Relaxed crystal structures

LiZnBO3 (C2/c), relaxed in r2SCAN:
{"group": "C2/c", "cell": {"a": 5.056, "b": 8.843, "c": 10.413, "beta": 91.19}, "sites": [["Li", "8f", 0.6674, 0.5087, 0.1596], ["Zn", "8f", 0.1536, 0.3371, 0.1134], ["B", "8f", 0.1597, 0.6689, 0.128], ["O", "8f", 0.393, 0.1639, 0.0917], ["O", "8f", 0.7815, 0.3056, 0.1501], ["O", "8f", 0.2958, 0.5361, 0.1464]]}

LiZn2BO4 (Pmc21), relaxed in r2SCAN:
{"group": "Pmc2_1", "cell": {"a": 6.208, "b": 5.038, "c": 9.703}, "sites": [["B", "2a", 0, 0.0105, 0], ["Li", "2b", 0.5, 0.0121, 0.997], ["Zn", "4c", 0.2482, 0.5123, 0.0027], ["O", "4c", 0.1999, 0.8813, 0.9477], ["O", "2a", 0, 0.2918, 0.9534], ["O", "2a", 0, 0.987, 0.1525], ["B", "2b", 0.5, 0.6288, 0.2532], ["Li", "2a", 0, 0.6501, 0.2529], ["Zn", "4c", 0.2512, 0.1185, 0.2494], ["O", "4c", 0.2994, 0.4944, 0.203], ["O", "2b", 0.5, 0.9058, 0.1988], ["O", "2b", 0.5, 0.6289, 0.4068]]}

LiZn3BO5 (P21), relaxed in r2SCAN:
{"group": "P2_1", "cell": {"a": 13.11, "b": 4.889, "c": 6.236, "beta": 96.75}, "sites": [["Zn", "2a", 0.5421, 0.9901, 0.8797], ["Zn", "2a", 0.5415, 0.9895, 0.393], ["O", "2a", 0.464, 0.894, 0.1152], ["O", "2a", 0.4559, 0.8913, 0.6172], ["B", "2a", 0.7385, 0.9851, 0.6861], ["Li", "2a", 0.7477, 0.9795, 0.188], ["O", "2a", 0.6863, 0.8856, 0.8749], ["O", "2a", 0.6865, 0.887, 0.4719], ["Zn", "2a", 0.9274, 0.9823, 0.9795], ["Zn", "2a", 0.9278, 0.9814, 0.4855], ["O", "2a", 0.8449, 0.8727, 0.7121], ["O", "2a", 0.8791, 0.7871, 0.2204], ["B", "2a", 0.1242, 0.9827, 0.7814], ["Li", "2a", 0.1304, 0.9765, 0.2798], ["O", "2a", 0.0726, 0.8805, 0.9674], ["O", "2a", 0.0732, 0.8798, 0.5688], ["Zn", "2a", 0.3158, 0.9839, 0.0819], ["Zn", "2a", 0.3106, 0.986, 0.5715], ["O", "2a", 0.2332, 0.8841, 0.8092], ["O", "2a", 0.2585, 0.7868, 0.3112]]}

LiZn2BO4 (Pnma), relaxed in r2SCAN:
{"group": "Pnma", "cell": {"a": 10.219, "b": 6.206, "c": 4.874}, "sites": [["Zn", "8d", 0.1562, 0.5004, 0.301], ["Li", "4c", 0.4226, 0.75, 0.2319], ["B", "4c", 0.4069, 0.25, 0.3024], ["O", "8d", 0.34, 0.0502, 0.2065], ["O", "4c", 0.0426, 0.25, 0.3069], ["O", "4c", 0.0913, 0.75, 0.1079]]}

LiZn2BO4 (Pc), relaxed in r2SCAN:
{"group": "Pc", "cell": {"a": 5.964, "b": 5.163, "c": 6.193, "beta": 120.31}, "sites": [["B", "2a", 0.003, 0.0868, 0.006], ["Zn", "2a", 0.5487, 0.0964, 0.0828], ["Zn", "2a", 0.2904, 0.5736, 0.12], ["Li", "2a", 0.8126, 0.5849, 0.0988], ["O", "2a", -0.0172, 0.3497, -0.0203], ["O", "2a", 0.2245, 0.9519, 0.0549], ["O", "2a", 0.7842, 0.9426, -0.0338], ["O", "2a", 0.4878, 0.4486, -0.0216]]}
